Relaxed structures from a DFT study of Hf(OtBu)4 adsorbed on β-Si3N4(0001) with 6.0 F and 6.0 NH per nm²

They can include metastable forms and reference structures, such as a clean host or a free molecule. Learned potentials proposed many of the starting structures, and made any amorphous part.

A slab (C16F9H63HfN60O4Si45), relaxed in r2SCAN+rVV10 with the first 60 atoms held:
198
Lattice="13.1581 0 0 -6.5791 11.3953 0 0 0 32" pbc="T T F"
H 10.907 0.976 5
H 6.859 1.361 5
H 1.971 1.461 5
H 4.328 4.775 5
H 0.28 5.159 5
H 8.55 5.26 5
H -2.251 8.573 5
H 6.859 8.957 5
H 1.971 9.058 5
H 4.546 1.866 5.36
H -0.657 2.727 5.36
H 9.268 3.005 5.359
H -2.033 5.664 5.36
H 5.922 6.525 5.36
H 2.689 6.803 5.359
H 4.546 9.463 5.36
H -0.657 10.323 5.36
H -3.89 10.602 5.359
N 8.772 0 6.197
Si 10.487 0.212 6.197
Si 7.731 1.379 6.197
Si 1.52 2.207 6.197
N -0.203 2.392 6.197
N 4.609 2.426 6.197
N 8.752 2.779 6.197
N 2.193 3.798 6.197
Si 3.908 4.011 6.197
Si 1.152 5.177 6.197
Si 8.099 6.006 6.197
N -1.97 6.225 6.197
N 6.376 6.191 6.197
N 2.173 6.577 6.197
N -4.386 7.597 6.197
Si -2.672 7.809 6.197
Si 7.731 8.975 6.197
Si 1.52 9.804 6.197
N -0.203 9.989 6.197
N 4.609 10.023 6.197
N -4.406 10.375 6.197
N 4.386 0 7.649
N 10.985 1.02 7.649
N 1.97 1.372 7.649
N 6.782 1.406 7.649
Si 5.059 1.591 7.649
Si -1.152 2.42 7.649
Si 9.251 3.586 7.649
N -2.193 3.799 7.649
N 4.406 4.818 7.649
N 0.203 5.205 7.649
N 8.549 5.171 7.649
Si -1.52 5.389 7.649
Si 5.427 6.218 7.649
Si 2.672 7.384 7.649
N 4.386 7.597 7.649
N -2.173 8.617 7.649
N 1.97 8.969 7.649
N 6.782 9.003 7.649
Si 5.059 9.188 7.649
Si -1.152 10.017 7.649
Si -3.908 11.183 7.649
N 8.773 -0.001 9.105
Si 10.489 0.201 9.093
Si 7.739 1.385 9.091
Si 1.51 2.211 9.092
N -0.219 2.386 9.103
N 4.621 2.415 9.106
N 8.756 2.793 9.102
N 2.193 3.798 9.103
Si 3.91 4 9.093
Si 1.16 5.184 9.092
Si 8.088 6.011 9.091
N -1.958 6.215 9.104
N 6.36 6.186 9.105
N 2.176 6.593 9.105
N -4.386 7.598 9.104
Si -2.67 7.799 9.092
Si 7.738 8.984 9.093
Si 1.51 9.807 9.093
N -0.218 9.982 9.104
N 4.622 10.011 9.106
N -4.404 10.392 9.105
N 10.952 1.025 10.539
N 1.994 1.399 10.538
N 6.795 1.371 10.535
N 4.368 4.826 10.536
N 0.215 5.17 10.536
N 8.575 5.198 10.533
N -2.206 8.622 10.537
N 1.992 8.996 10.54
N 6.794 8.972 10.539
Si 5.077 1.586 10.572
Si -1.164 2.406 10.568
Si 9.245 3.604 10.566
Si -1.501 5.387 10.569
Si 5.416 6.202 10.573
Si 2.664 7.4 10.573
Si 5.077 9.184 10.573
Si -1.163 10.002 10.57
Si -3.913 11.2 10.571
N -2.193 3.799 10.668
N 4.386 7.596 10.675
N -2.193 11.393 10.668
N -0.144 2.361 11.941
N 4.611 2.491 11.946
N 8.697 2.743 11.939
N 6.44 6.151 11.945
N -1.968 6.294 11.944
N 2.103 6.546 11.949
N -0.145 9.956 11.947
N -4.463 10.34 11.947
Si 10.467 0.226 11.984
Si 7.734 1.353 11.975
Si 1.542 2.222 11.98
Si 3.89 4.019 11.98
Si 1.147 5.15 11.982
Si 8.126 6.019 11.976
Si -2.692 7.824 11.981
Si 7.73 8.95 11.983
Si 1.541 9.817 11.983
N 4.611 10.091 11.95
N 8.774 -0.001 12.138
N 2.195 3.8 12.135
N -4.385 7.598 12.134
H 4.705 2.009 12.833
H -0.609 2.603 12.807
H 9.153 3.01 12.804
H -1.946 5.769 12.809
H 5.979 6.386 12.817
H 2.528 6.841 12.82
H 4.627 9.559 12.813
H -0.614 10.214 12.808
H -4.005 10.611 12.809
F 6.772 1.341 13.244
F 4.373 4.845 13.25
F 8.631 5.198 13.247
F 10.929 1.067 13.258
F 2.007 1.4 13.262
F 0.181 5.121 13.251
F -2.228 8.656 13.259
F 6.776 8.933 13.26
F 2.03 8.999 13.264
H 4.452 7.087 14.142
H 3.948 0.463 14.213
H 8.074 3.234 14.745
H 2.503 5.55 14.741
H 5.537 0.018 14.867
C 4.466 0.036 15.074
C 4.448 7.528 15.141
H 3.909 8.477 15.097
H -2.462 10.406 15.218
H 9.634 2.538 15.257
H 1.775 7.029 15.414
H 5.48 7.722 15.438
C 8.598 2.721 15.554
C 2.398 6.16 15.639
H 8.11 1.757 15.716
H 2.154 1.351 15.791
H 8.71 5.455 15.778
O 4.625 2.213 16.058
C 3.782 6.575 16.133
O 4.578 5.413 16.242
C 4.193 0.881 16.315
H 10.253 4.805 16.359
H 1.891 5.555 16.394
C 2.701 0.917 16.629
C 9.194 4.927 16.599
C 8.526 3.573 16.818
H -4.266 11.308 16.817
Hf 5.243 3.783 17.035
O 7.161 3.799 17.115
H 6.051 0.348 17.283
C 4.98 0.32 17.498
H 2.525 1.529 17.517
H 9.111 5.533 17.503
C 3.688 7.233 17.507
H 3.054 8.122 17.474
H -1.882 10.681 17.707
H 10.209 2.625 17.803
H 4.681 7.526 17.853
C 9.157 2.841 17.998
H 8.636 1.899 18.178
H 3.265 6.529 18.226
H 4.787 0.918 18.392
O 4.583 3.65 18.831
H 9.09 3.451 18.9
H 6.068 1.933 20.212
H 6.822 3.533 20.218
C 4.664 3.578 20.246
H 3.553 1.724 20.319
H 2.551 3.179 20.429
H 5.39 5.605 20.408
H 3.628 5.456 20.506
C 5.999 2.942 20.623
C 3.496 2.73 20.739
C 4.572 4.996 20.8
H 6.112 2.881 21.707
H 3.505 2.651 21.828
H 4.634 4.993 21.89

A slab (C16F9H63HfN60O4Si45), relaxed in r2SCAN+rVV10 with the first 60 atoms held:
198
Lattice="13.1581 0 0 -6.5791 11.3953 0 0 0 32" pbc="T T F"
H 10.907 0.976 5
H 6.859 1.361 5
H 1.971 1.461 5
H 4.328 4.775 5
H 0.28 5.159 5
H 8.55 5.26 5
H -2.251 8.573 5
H 6.859 8.957 5
H 1.971 9.058 5
H 4.546 1.866 5.36
H -0.657 2.727 5.36
H 9.268 3.005 5.359
H -2.033 5.664 5.36
H 5.922 6.525 5.36
H 2.689 6.803 5.359
H 4.546 9.463 5.36
H -0.657 10.323 5.36
H -3.89 10.602 5.359
N 8.772 0 6.197
Si 10.487 0.212 6.197
Si 7.731 1.379 6.197
Si 1.52 2.207 6.197
N -0.203 2.392 6.197
N 4.609 2.426 6.197
N 8.752 2.779 6.197
N 2.193 3.798 6.197
Si 3.908 4.011 6.197
Si 1.152 5.177 6.197
Si 8.099 6.006 6.197
N -1.97 6.225 6.197
N 6.376 6.191 6.197
N 2.173 6.577 6.197
N -4.386 7.597 6.197
Si -2.672 7.809 6.197
Si 7.731 8.975 6.197
Si 1.52 9.804 6.197
N -0.203 9.989 6.197
N 4.609 10.023 6.197
N -4.406 10.375 6.197
N 4.386 0 7.649
N 10.985 1.02 7.649
N 1.97 1.372 7.649
N 6.782 1.406 7.649
Si 5.059 1.591 7.649
Si -1.152 2.42 7.649
Si 9.251 3.586 7.649
N -2.193 3.799 7.649
N 4.406 4.818 7.649
N 0.203 5.205 7.649
N 8.549 5.171 7.649
Si -1.52 5.389 7.649
Si 5.427 6.218 7.649
Si 2.672 7.384 7.649
N 4.386 7.597 7.649
N -2.173 8.617 7.649
N 1.97 8.969 7.649
N 6.782 9.003 7.649
Si 5.059 9.188 7.649
Si -1.152 10.017 7.649
Si -3.908 11.183 7.649
N 8.773 0 9.103
Si 10.489 0.201 9.091
Si 7.74 1.385 9.091
Si 1.509 2.211 9.092
N -0.219 2.387 9.104
N 4.62 2.416 9.103
N 8.757 2.795 9.104
N 2.192 3.799 9.105
Si 3.909 4 9.092
Si 1.16 5.185 9.093
Si 8.088 6.009 9.093
N -1.957 6.214 9.105
N 6.36 6.184 9.105
N 2.176 6.593 9.104
N -4.387 7.597 9.104
Si -2.67 7.798 9.092
Si 7.738 8.983 9.092
Si 1.51 9.807 9.093
N -0.218 9.983 9.104
N 4.622 10.012 9.105
N -4.404 10.391 9.103
N 10.951 1.025 10.535
N 1.991 1.398 10.537
N 6.794 1.373 10.534
N 4.372 4.822 10.538
N 0.216 5.176 10.54
N 8.573 5.198 10.538
N -2.209 8.621 10.537
N 1.994 8.996 10.538
N 6.794 8.972 10.537
Si 5.078 1.587 10.568
Si -1.163 2.404 10.571
Si 9.246 3.604 10.57
Si -1.501 5.387 10.572
Si 5.416 6.202 10.571
Si 2.665 7.402 10.57
Si 5.075 9.183 10.573
Si -1.164 10.001 10.569
Si -3.912 11.201 10.567
N 4.386 0 10.666
N -2.191 3.799 10.672
N 4.387 7.594 10.669
N -0.142 2.358 11.945
N 4.605 2.492 11.943
N 8.693 2.746 11.943
N 6.434 6.154 11.947
N -1.971 6.292 11.949
N 2.119 6.542 11.947
N -0.148 9.945 11.941
N 4.602 10.087 11.945
N -4.46 10.342 11.942
Si 10.459 0.22 11.975
Si 7.73 1.356 11.978
Si 1.545 2.218 11.982
Si 3.886 4.023 11.981
Si 1.153 5.153 11.984
Si 8.12 6.018 11.981
Si -2.695 7.822 11.981
Si 7.734 8.953 11.976
Si 1.537 9.814 11.985
N 8.765 -0.001 12.131
N 2.193 3.798 12.139
N -4.388 7.597 12.135
H 4.62 1.963 12.806
H -0.596 2.653 12.802
H 9.109 3.043 12.818
H -1.983 5.752 12.806
H 5.965 6.396 12.812
H 2.588 6.811 12.804
H 4.598 9.575 12.82
H -0.619 10.118 12.821
H -4.011 10.62 12.806
F 6.769 1.369 13.247
F 10.925 1.045 13.252
F 2.048 1.397 13.254
F 4.352 4.854 13.259
F 0.199 5.133 13.262
F 8.615 5.202 13.259
F -2.236 8.662 13.258
F 2.016 8.996 13.262
F 6.785 8.951 13.256
H 10.841 3.24 14.082
H 4.823 7.967 14.16
H -0.838 11.142 14.517
H -0.421 1.624 14.756
H 3.263 7.472 14.851
H -1.711 4.617 15.023
C 10.857 3.699 15.073
C 4.332 7.569 15.05
H 4.742 6.578 15.255
H -0.436 9.609 15.327
H 0.342 3.08 15.44
H 9.833 3.953 15.351
C -0.876 10.6 15.462
H 6.152 1.924 15.628
C -0.327 2.241 15.649
H 6.532 9.141 15.676
H -1.922 10.478 15.749
O 4.005 9.779 15.911
C 11.454 2.73 16.094
O 10.597 1.615 16.214
C 4.547 8.506 16.236
O 1.267 11.391 16.154
H 0.125 1.626 16.432
C 6.034 8.684 16.531
C -0.102 11.382 16.52
C 5.988 1.43 16.587
H 6.512 7.726 16.746
Hf 3.136 11.356 16.654
H 4.923 1.472 16.828
H 2.755 7.854 17.254
H 6.539 1.977 17.355
H -0.943 4.277 17.414
H 6.162 9.337 17.399
C -1.613 3.416 17.455
C 3.824 7.947 17.459
H 4.211 6.961 17.725
H 10.557 3.758 17.77
H 0.131 9.681 17.836
C -0.245 10.706 17.881
H -1.232 2.716 18.2
H -1.29 10.68 18.197
H 3.955 8.615 18.311
O 3.208 11.171 18.551
H 0.333 11.251 18.63
H 12.029 0.663 19.608
H 9.979 2.135 19.72
H 5.305 10.319 19.912
C 3.425 11.383 19.934
H 8.396 1.422 20.072
C 4.926 11.303 20.196
C 9.463 1.367 20.297
H 3.061 9.308 20.423
H 1.618 10.33 20.478
C 2.685 10.293 20.703
H 11.726 0.074 21.252
H 9.603 1.575 21.36
H 2.818 10.422 21.779

A slab (C16F9H63HfN60O4Si45), relaxed in r2SCAN+rVV10 with the first 60 atoms held:
198
Lattice="13.1581 0 0 -6.5791 11.3953 0 0 0 32" pbc="T T F"
H 10.907 0.976 5
H 6.859 1.361 5
H 1.971 1.461 5
H 4.328 4.775 5
H 0.28 5.159 5
H 8.55 5.26 5
H -2.251 8.573 5
H 6.859 8.957 5
H 1.971 9.058 5
H 4.546 1.866 5.36
H -0.657 2.727 5.36
H 9.268 3.005 5.359
H -2.033 5.664 5.36
H 5.922 6.525 5.36
H 2.689 6.803 5.359
H 4.546 9.463 5.36
H -0.657 10.323 5.36
H -3.89 10.602 5.359
N 8.772 0 6.197
Si 10.487 0.212 6.197
Si 7.731 1.379 6.197
Si 1.52 2.207 6.197
N -0.203 2.392 6.197
N 4.609 2.426 6.197
N 8.752 2.779 6.197
N 2.193 3.798 6.197
Si 3.908 4.011 6.197
Si 1.152 5.177 6.197
Si 8.099 6.006 6.197
N -1.97 6.225 6.197
N 6.376 6.191 6.197
N 2.173 6.577 6.197
N -4.386 7.597 6.197
Si -2.672 7.809 6.197
Si 7.731 8.975 6.197
Si 1.52 9.804 6.197
N -0.203 9.989 6.197
N 4.609 10.023 6.197
N -4.406 10.375 6.197
N 4.386 0 7.649
N 10.985 1.02 7.649
N 1.97 1.372 7.649
N 6.782 1.406 7.649
Si 5.059 1.591 7.649
Si -1.152 2.42 7.649
Si 9.251 3.586 7.649
N -2.193 3.799 7.649
N 4.406 4.818 7.649
N 0.203 5.205 7.649
N 8.549 5.171 7.649
Si -1.52 5.389 7.649
Si 5.427 6.218 7.649
Si 2.672 7.384 7.649
N 4.386 7.597 7.649
N -2.173 8.617 7.649
N 1.97 8.969 7.649
N 6.782 9.003 7.649
Si 5.059 9.188 7.649
Si -1.152 10.017 7.649
Si -3.908 11.183 7.649
N 8.772 0 9.104
Si 10.488 0.201 9.093
Si 7.738 1.385 9.092
Si 1.51 2.211 9.092
N -0.219 2.387 9.104
N 4.622 2.416 9.105
N 8.755 2.794 9.103
N 2.193 3.799 9.103
Si 3.91 4 9.093
Si 1.16 5.184 9.092
Si 8.088 6.01 9.092
N -1.959 6.214 9.104
N 6.359 6.185 9.104
N 2.177 6.593 9.105
N -4.387 7.598 9.105
Si -2.67 7.799 9.093
Si 7.739 8.984 9.093
Si 1.509 9.807 9.093
N -0.218 9.983 9.104
N 4.622 10.012 9.105
N -4.403 10.392 9.104
N 10.95 1.025 10.538
N 1.994 1.399 10.535
N 6.793 1.374 10.536
N 4.371 4.825 10.537
N 0.214 5.17 10.535
N 8.571 5.197 10.537
N -2.206 8.622 10.538
N 1.992 8.995 10.538
N 6.795 8.975 10.54
Si 5.076 1.588 10.572
Si -1.164 2.405 10.569
Si 9.245 3.604 10.568
Si -1.502 5.386 10.569
Si 5.416 6.203 10.571
Si 2.666 7.401 10.572
Si 5.078 9.186 10.573
Si -1.163 10.002 10.571
Si -3.913 11.201 10.57
N 4.387 -0.001 10.67
N -2.193 3.798 10.668
N 4.387 7.597 10.675
N -0.146 2.35 11.942
N 4.604 2.493 11.945
N 8.694 2.744 11.942
N 6.439 6.158 11.945
N -1.97 6.294 11.944
N 2.109 6.544 11.946
N -0.145 9.954 11.948
N 4.608 10.092 11.95
N -4.46 10.341 11.947
Si 10.464 0.227 11.982
Si 7.731 1.354 11.977
Si 1.54 2.216 11.98
Si 3.882 4.022 11.98
Si 1.149 5.152 11.979
Si 8.126 6.018 11.982
Si -2.692 7.824 11.982
Si 7.733 8.953 11.983
Si 1.542 9.816 11.982
N 8.771 0 12.135
N 2.188 3.798 12.134
N -4.385 7.598 12.138
H 4.606 1.978 12.818
H -0.618 2.547 12.816
H 9.134 3.029 12.808
H -1.951 5.766 12.808
H 5.985 6.45 12.803
H 2.534 6.835 12.819
H 4.595 9.551 12.806
H -0.612 10.201 12.812
H -3.993 10.61 12.805
F 10.922 1.069 13.258
F 6.779 1.345 13.255
F 2.031 1.394 13.251
F 4.348 4.851 13.254
F 0.186 5.146 13.251
F 8.633 5.195 13.252
F -2.229 8.658 13.26
F 6.78 8.936 13.262
F 2.038 8.999 13.258
H 4.284 7.055 14.152
H 4.745 0.445 14.259
H 0.205 3.144 14.678
H 6.248 5.502 14.764
H 4.898 8.464 15.042
H -3.392 11.385 14.981
C 4.333 7.533 15.133
C 4.264 0.04 15.153
H -1.937 10.425 15.319
H 7.001 6.993 15.382
H -1.132 2.297 15.496
H 3.316 7.768 15.451
C -0.092 2.619 15.588
C 6.367 6.14 15.64
H 6.534 1.512 15.727
H 0.54 1.736 15.694
H -0.506 5.327 15.685
O 4.035 2.231 16.092
C 4.998 6.595 16.14
O 4.181 5.456 16.298
C 4.553 0.933 16.357
H 6.875 5.553 16.409
C 6.055 1.058 16.595
H -1.825 4.549 16.585
C -0.765 4.81 16.61
H 6.508 0.081 16.774
C 0.1 3.564 16.769
O 1.455 3.969 16.788
Hf 3.366 3.84 16.957
H 2.782 0.311 17.431
H -0.595 5.492 17.446
H 5.777 8.165 17.423
H 6.239 1.691 17.467
C 5.125 7.292 17.492
C 3.862 0.363 17.594
H 4.143 7.617 17.841
H -2.355 10.753 17.819
H -1.247 2.517 18.114
C -0.209 2.855 18.084
H 0.442 1.986 18.205
H 5.544 6.601 18.226
H 4.053 1.004 18.457
O 3.773 3.666 18.819
H -0.041 3.533 18.924
H 3.591 6.036 19.971
H 2.026 5.21 20.059
C 3.731 3.895 20.216
H 5.726 4.72 20.238
H 1.937 2.718 20.45
H 5.659 2.972 20.51
C 3.04 5.233 20.464
H 3.436 1.802 20.675
C 5.167 3.921 20.728
C 2.946 2.759 20.864
H 2.983 5.453 21.531
H 5.195 4.088 21.807
H 2.874 2.902 21.944

A slab (C16F9H63HfN60O4Si45), relaxed in r2SCAN+rVV10 with the first 60 atoms held:
198
Lattice="13.1581 0 0 -6.5791 11.3953 0 0 0 32" pbc="T T F"
H 10.907 0.976 5
H 6.859 1.361 5
H 1.971 1.461 5
H 4.328 4.775 5
H 0.28 5.159 5
H 8.55 5.26 5
H -2.251 8.573 5
H 6.859 8.957 5
H 1.971 9.058 5
H 4.546 1.866 5.36
H -0.657 2.727 5.36
H 9.268 3.005 5.359
H -2.033 5.664 5.36
H 5.922 6.525 5.36
H 2.689 6.803 5.359
H 4.546 9.463 5.36
H -0.657 10.323 5.36
H -3.89 10.602 5.359
N 8.772 0 6.197
Si 10.487 0.212 6.197
Si 7.731 1.379 6.197
Si 1.52 2.207 6.197
N -0.203 2.392 6.197
N 4.609 2.426 6.197
N 8.752 2.779 6.197
N 2.193 3.798 6.197
Si 3.908 4.011 6.197
Si 1.152 5.177 6.197
Si 8.099 6.006 6.197
N -1.97 6.225 6.197
N 6.376 6.191 6.197
N 2.173 6.577 6.197
N -4.386 7.597 6.197
Si -2.672 7.809 6.197
Si 7.731 8.975 6.197
Si 1.52 9.804 6.197
N -0.203 9.989 6.197
N 4.609 10.023 6.197
N -4.406 10.375 6.197
N 4.386 0 7.649
N 10.985 1.02 7.649
N 1.97 1.372 7.649
N 6.782 1.406 7.649
Si 5.059 1.591 7.649
Si -1.152 2.42 7.649
Si 9.251 3.586 7.649
N -2.193 3.799 7.649
N 4.406 4.818 7.649
N 0.203 5.205 7.649
N 8.549 5.171 7.649
Si -1.52 5.389 7.649
Si 5.427 6.218 7.649
Si 2.672 7.384 7.649
N 4.386 7.597 7.649
N -2.173 8.617 7.649
N 1.97 8.969 7.649
N 6.782 9.003 7.649
Si 5.059 9.188 7.649
Si -1.152 10.017 7.649
Si -3.908 11.183 7.649
N 8.772 0 9.103
Si 10.489 0.202 9.092
Si 7.739 1.386 9.091
Si 1.509 2.211 9.094
N -0.22 2.387 9.105
N 4.622 2.416 9.104
N 8.755 2.795 9.105
N 2.193 3.799 9.105
Si 3.909 4.001 9.093
Si 1.159 5.184 9.092
Si 8.088 6.009 9.094
N -1.958 6.214 9.105
N 6.36 6.184 9.105
N 2.177 6.593 9.103
N -4.386 7.597 9.105
Si -2.669 7.799 9.093
Si 7.739 8.983 9.093
Si 1.509 9.808 9.091
N -0.219 9.984 9.104
N 4.622 10.013 9.105
N -4.403 10.392 9.105
N 10.951 1.026 10.538
N 1.992 1.4 10.539
N 6.795 1.374 10.536
N 4.37 4.825 10.537
N 0.214 5.172 10.536
N 8.568 5.197 10.54
N -2.207 8.623 10.539
N 1.991 8.994 10.535
N 6.795 8.971 10.539
Si 5.078 1.589 10.569
Si -1.165 2.408 10.572
Si 9.242 3.604 10.572
Si -1.502 5.388 10.572
Si 5.416 6.203 10.572
Si 2.668 7.401 10.569
Si 5.079 9.184 10.57
Si -1.164 10.003 10.57
Si -3.915 11.201 10.572
N 4.386 0.001 10.671
N -2.195 3.8 10.673
N 4.388 7.597 10.669
N -0.148 2.359 11.947
N 4.615 2.499 11.941
N 8.692 2.744 11.949
N 6.435 6.157 11.948
N -1.972 6.297 11.947
N 2.118 6.54 11.94
N -0.145 9.953 11.946
N 4.61 10.089 11.946
N -4.465 10.341 11.947
Si 10.466 0.222 11.979
Si 7.731 1.351 11.978
Si 1.537 2.217 11.986
Si 3.885 4.024 11.983
Si 1.155 5.151 11.976
Si 8.121 6.018 11.985
Si -2.694 7.828 11.985
Si 7.73 8.951 11.984
Si 1.542 9.817 11.975
N 2.192 3.796 12.139
N -4.387 7.598 12.139
N 2.194 11.394 12.13
H 4.648 1.982 12.811
H -0.611 2.574 12.822
H 9.151 3.015 12.81
H -1.97 5.765 12.81
H 5.966 6.413 12.81
H 2.559 6.802 12.813
H 4.629 9.562 12.811
H -0.609 10.209 12.809
H -4.04 10.64 12.817
F 0.201 5.158 13.249
F 10.926 1.053 13.259
F 6.774 1.319 13.253
F 2.013 1.387 13.254
F 4.358 4.854 13.255
F 8.617 5.2 13.262
F -2.232 8.665 13.261
F 6.774 8.934 13.261
F 2.038 9 13.251
H -1.587 3.957 14.165
H 3.885 7.483 14.164
H 4.197 0.814 14.287
H 5.488 2.983 14.878
H 5.198 6.664 15.03
C -1.907 3.599 15.146
C 4.415 7.42 15.117
H 11.393 2.52 15.187
H -0.8 6.154 15.209
C 4.226 0.532 15.34
H 10.187 3.819 15.263
H 4.882 8.387 15.312
H 1.702 8.011 15.448
H -1.492 11.274 15.5
H -3.266 11.371 15.559
C 5.544 2.605 15.9
H 6.462 2.021 16.001
O 3.158 2.567 16.02
O 2.908 5.764 15.967
O 0.272 3.913 16.078
C 4.311 1.769 16.233
C -1.088 4.277 16.242
C -1.211 5.796 16.154
H -2.254 6.112 16.23
C 3.458 7.041 16.245
C 2.308 8.038 16.353
H 2.677 9.056 16.494
H 5.601 3.464 16.575
Hf 2.129 4.108 16.601
H -0.651 6.266 16.968
H 1.673 7.777 17.203
H 5.034 6.237 17.489
C -1.558 3.781 17.607
C 4.229 6.972 17.561
C 4.343 1.335 17.696
H -1.439 2.699 17.674
H 10.551 4.03 17.777
H 4.664 7.941 17.811
H 5.218 0.715 17.904
H 3.445 0.763 17.937
H 4.376 2.213 18.343
H -0.961 4.244 18.395
H 3.559 6.671 18.367
O 2.207 4.202 18.506
H 0.408 2.874 19.914
C 2.102 4.215 19.918
H 0.297 5.405 19.885
H 1.978 2.064 20.027
H 1.789 6.353 19.987
H 4.088 3.409 20.217
H 4.026 5.178 20.15
C 1.294 5.442 20.328
C 1.403 2.932 20.356
C 3.508 4.286 20.508
H 1.305 2.893 21.442
H 1.188 5.493 21.413
H 3.466 4.323 21.598

The free adsorbate (C16H36HfO4), relaxed in r2SCAN+rVV10:
57
C16H36HfO4
Hf -0.156 -0.005 -0.231
C 3.93 -0.427 0.547
C 3.111 -0.071 -0.69
C 3.443 -1.011 -1.845
C 3.345 1.382 -1.093
O 1.745 -0.232 -0.371
H 4.999 -0.323 0.351
H 3.663 0.229 1.377
H 3.729 -1.458 0.845
H 3.236 -2.043 -1.558
H 4.495 -0.931 -2.125
H 2.832 -0.765 -2.715
H 2.721 1.638 -1.952
H 4.39 1.555 -1.356
H 3.081 2.047 -0.267
C -0.365 -3.692 -0.393
C -1.404 -2.868 -1.152
C -2.788 -3.053 -0.538
C -1.413 -3.244 -2.63
O -1.056 -1.502 -1.051
H -0.357 -3.401 0.66
H -0.583 -4.76 -0.453
H 0.628 -3.515 -0.809
H -3.517 -2.437 -1.067
H -3.107 -4.096 -0.593
H -2.775 -2.747 0.51
H -2.129 -2.621 -3.168
H -0.424 -3.086 -3.063
H -1.69 -4.292 -2.767
C -1.238 1.324 3.56
C -0.588 0.045 3.04
C 0.867 -0.043 3.49
C -1.371 -1.181 3.498
O -0.618 0.082 1.628
H -1.242 1.343 4.652
H -0.691 2.196 3.198
H -2.267 1.391 3.207
H 1.421 0.83 3.139
H 1.336 -0.936 3.072
H 0.94 -0.086 4.578
H -1.393 -1.249 4.587
H -2.398 -1.127 3.132
H -0.912 -2.089 3.103
C -0.209 3.69 -2.162
C -1.242 2.887 -1.379
C -2.518 2.705 -2.197
C -1.548 3.557 -0.043
O -0.7 1.608 -1.124
H -0.582 4.69 -2.391
H 0.71 3.786 -1.579
H 0.028 3.183 -3.098
H -2.973 3.669 -2.432
H -3.239 2.106 -1.638
H -2.292 2.188 -3.131
H -1.981 4.549 -0.189
H -0.632 3.661 0.542
H -2.253 2.95 0.529
